Relaxed surfaces of Cu2ZnBSe3Cl (Pmn21)

Miller indices refer to the conventional cell with roughly a = 7.3 Å, b = 6.5 Å, c = 6.7 Å. A slab's termination, or an adsorbate's site, needn't be the most stable one. Unless it was free, the lattice is the bulk crystal's, which may come from another functional.

A (010) slab (4 B, 4 Cl, 8 Cu, 12 Se and 4 Zn atoms), relaxed in r2SCAN:
32
Lattice="6.6557 0 0 0 7.3014 0 0 0 25.0568" pbc="T T F"
Se 2.419 1.983 6.939
Se 2.419 5.319 6.939
Cu 0.293 1.869 7.824
Cu 0.293 5.432 7.824
B 2.379 3.651 8.003
Cl 5.512 3.651 8.083
Zn 3.072 0 8.245
Se 5.653 0 8.493
Se 2.257 3.651 10.008
Zn 6.464 3.651 10.241
Cl 2.258 0 10.418
B 5.752 0 10.464
Cu 3.245 1.945 11.346
Cu 3.245 5.357 11.346
Se 5.622 1.685 11.485
Se 5.622 5.617 11.485
Se 2.294 1.966 13.571
Se 2.294 5.336 13.571
Cu 6.572 1.706 13.711
Cu 6.572 5.596 13.711
B 2.424 3.651 14.593
Cl 5.586 3.651 14.639
Zn 3.136 0 14.816
Se 5.584 0 15.049
Se 2.326 3.651 16.563
Zn 6.4 3.651 16.812
Cl 2.184 0 16.974
B 5.706 0 17.054
Cu 3.621 1.781 17.233
Cu 3.621 5.52 17.233
Se 5.747 1.668 18.118
Se 5.747 5.634 18.118

A (010) slab (4 B, 4 Cl, 8 Cu, 12 Se and 4 Zn atoms), relaxed in r2SCAN:
32
Lattice="6.6557 0 0 0 7.3014 0 0 0 25.6268" pbc="T T F"
Se 2.483 3.651 6.692
Cl 1.534 0 7.538
Zn 0.418 3.651 7.734
B 6.526 0 8.125
Se 5.605 1.727 8.395
Se 5.605 5.574 8.395
Cu 3.188 2.351 8.484
Cu 3.188 4.951 8.484
Cu 6.566 1.774 10.608
Cu 6.566 5.528 10.608
Se 2.319 1.966 10.667
Se 2.319 5.336 10.667
Cl 5.553 3.651 11.632
B 2.437 3.651 11.697
Zn 3.171 0 11.898
Se 5.63 0 11.965
Se 2.302 3.651 13.662
Zn 6.499 3.651 13.728
B 5.765 0 13.93
Cl 2.225 0 13.995
Se 5.646 1.685 14.959
Cu 3.239 1.877 15.019
Cu 3.239 5.424 15.019
Se 5.646 5.617 14.959
Cu 6.516 1.3 17.143
Cu 6.516 6.002 17.143
Se 2.277 1.924 17.232
Se 2.277 5.378 17.232
B 3.199 3.651 17.502
Zn 3.746 0 17.893
Cl 4.862 3.651 18.089
Se 5.811 0 18.935

A (120) slab (8 B, 8 Cl, 16 Cu, 24 Se and 8 Zn atoms), relaxed in r2SCAN:
64
Lattice="6.6557 0 0 0 15.9969 0 0 0 27.0337" pbc="T T F"
Se 2.025 1.607 7.088
Se 5.241 14.759 7.545
Cu 0.065 0.518 7.628
Zn 3.214 15.839 8.146
Se 2.554 4.63 8.454
B 2.174 2.737 8.732
Cl 5.533 2.478 8.752
Cu 0.437 4.052 9.221
Cl 2.056 14.133 9.314
B 5.448 13.967 9.379
Se 5.782 12.07 9.51
Se 2.666 8.109 9.935
Cu 3.608 12.634 9.914
Zn 3.374 5.814 10.444
Se 2.224 1.758 10.508
Se 5.931 5.695 10.603
Zn 6.422 1.489 10.681
Cu 0.568 7.807 10.883
Cu 3.197 15.61 10.934
Se 5.548 15.216 10.984
Se 2.286 11.141 11.378
B 2.401 9.139 11.575
Cu 6.589 11.473 11.638
Cl 5.611 9.151 11.727
Cl 2.382 4.901 12.33
Cu 3.272 2.725 12.416
B 5.852 4.842 12.391
Se 5.66 2.886 12.602
Cu 6.569 14.345 12.978
Se 2.295 14.708 13.024
Zn 3.121 12.355 13.322
Se 2.237 8.376 13.416
Se 5.565 12.286 13.618
Zn 6.449 8.306 13.712
Se 5.623 5.953 14.009
Cu 3.241 6.317 14.056
Se 2.332 1.779 14.431
Cu 6.6 1.94 14.618
B 2.524 15.819 14.642
Cl 5.709 15.76 14.703
Cl 2.283 11.511 15.306
Cu 3.262 9.188 15.396
B 5.729 11.522 15.458
Se 5.614 9.521 15.656
Cu 6.525 5.051 16.099
Se 2.22 5.446 16.05
Cu 3.896 12.854 16.151
Zn 3.094 3.176 16.353
Se 2.603 14.967 16.431
Se 5.552 2.907 16.526
Zn 0.046 14.848 16.589
Cu 0.28 8.027 17.119
Se 5.994 12.552 17.099
Se 2.454 8.592 17.524
Cl 5.384 6.529 17.719
B 2.12 6.695 17.655
Cu 3.765 0.612 17.812
B 5.501 1.928 18.302
Cl 2.205 2.187 18.282
Se 5.882 0.035 18.58
Zn 6.542 4.823 18.888
Cu 3.393 4.146 19.406
Se 1.913 5.902 19.489
Se 5.353 3.057 19.946

A (110) slab (6 B, 6 Cl, 12 Cu, 18 Se and 6 Zn atoms), relaxed in r2SCAN:
48
Lattice="6.6557 0 0 0 9.7963 0 0 0 27.6838" pbc="T T F"
Se 5.474 7.921 7.046
Se 2.246 0.956 7.466
Cu 0.194 9.661 7.754
Zn 3.424 8.731 7.908
Se 5.88 4.749 8.093
Cl 2.181 6.824 8.516
B 5.595 6.606 8.562
Cu 3.723 5.212 8.684
Cl 5.589 1.273 9.257
B 2.402 1.493 9.355
Se 2.376 3.411 9.763
Cu 6.613 3.387 9.88
Se 5.622 7.321 10.463
Cu 3.271 7.731 10.56
Se 2.284 0.101 10.787
Zn 6.464 9.623 10.826
Se 5.641 3.729 12.039
Zn 3.19 3.967 12.02
Cu 6.601 5.917 12.154
Se 2.32 6.274 12.303
Cu 3.282 0.464 12.93
Se 5.676 0.476 13.097
B 5.787 2.403 13.492
Cl 2.252 2.511 13.531
Cl 5.58 6.739 14.153
B 2.46 6.848 14.192
Se 2.348 8.775 14.586
Cu 6.61 8.787 14.754
Se 5.648 2.976 15.381
Cu 3.273 3.333 15.53
Se 2.313 5.521 15.645
Zn 6.518 5.283 15.664
Se 5.612 9.149 16.897
Zn 3.136 9.423 16.858
Cu 6.599 1.519 17.124
Se 2.294 1.929 17.22
Cu 3.285 5.864 17.804
Se 5.704 5.84 17.921
B 5.73 7.757 18.329
Cl 2.261 7.977 18.427
Cu 0.395 4.038 19
B 2.267 2.645 19.122
Cl 5.508 2.426 19.168
Se 2.552 4.501 19.591
Zn 0.096 0.519 19.776
Cu 3.522 9.386 19.93
Se 5.573 8.294 20.218
Se 2.146 1.33 20.638

A (210) slab (8 B, 8 Cl, 16 Cu, 24 Se and 8 Zn atoms), relaxed in r2SCAN:
64
Lattice="6.6557 0 0 0 14.9646 0 0 0 24.9992" pbc="T T F"
Se 5.704 11.021 6.859
Se 5.595 6.96 7.133
Cl 4.862 14.84 7.118
Se 6.004 3.619 7.186
Cu 3.605 11.259 7.791
B 3.209 14.884 7.773
Cu 3.827 3.734 7.903
Se 2.22 13.205 7.868
Cu 6.372 9.079 8.015
Cl 2.281 5.374 8.102
Zn 3.506 7.389 8.095
Se 2.466 1.699 8.192
B 5.719 5.263 8.181
Zn 6.414 12.73 8.256
Se 2.2 9.358 8.407
Cu 0.161 1.997 8.664
Cu 3.192 12.811 10.036
Se 5.639 5.29 10.208
Cu 3.268 5.577 10.308
Cl 5.543 9.163 10.328
B 2.362 9.277 10.36
Se 5.582 12.897 10.545
Se 5.654 1.335 10.574
Zn 3.207 1.575 10.566
Zn 6.464 7.317 11.316
Se 2.269 7.523 11.283
Se 2.282 10.978 11.344
Cu 6.577 3.399 11.363
Cl 2.29 14.612 11.433
Se 2.324 3.649 11.507
Cu 6.549 10.912 11.535
B 5.795 14.579 11.532
B 2.467 3.591 13.467
Cu 3.221 7.258 13.464
Se 5.651 14.521 13.492
Cl 5.618 3.558 13.566
Cu 3.249 14.771 13.637
Se 5.61 7.192 13.655
Se 5.596 10.646 13.716
Zn 3.136 10.853 13.683
Zn 6.535 1.63 14.433
Se 2.326 1.87 14.425
Se 2.254 5.272 14.454
B 5.69 8.893 14.64
Cl 2.215 9.007 14.671
Cu 6.596 12.593 14.691
Se 2.311 12.88 14.792
Cu 6.519 5.359 14.964
Cu 3.489 1.208 16.335
Se 5.528 8.812 16.592
Zn 3.086 5.44 16.743
Se 5.794 1.506 16.808
B 2.392 12.906 16.818
Zn 0.179 10.78 16.904
Cl 5.609 12.795 16.897
Cu 3.044 9.091 16.985
Se 5.548 4.964 17.131
Cu 0.499 14.435 17.096
B 6.537 3.285 17.226
Cu 0.277 6.911 17.208
Se 2.676 14.551 17.813
Cl 1.534 3.33 17.881
Se 2.267 11.21 17.867
Se 2.377 7.149 18.14
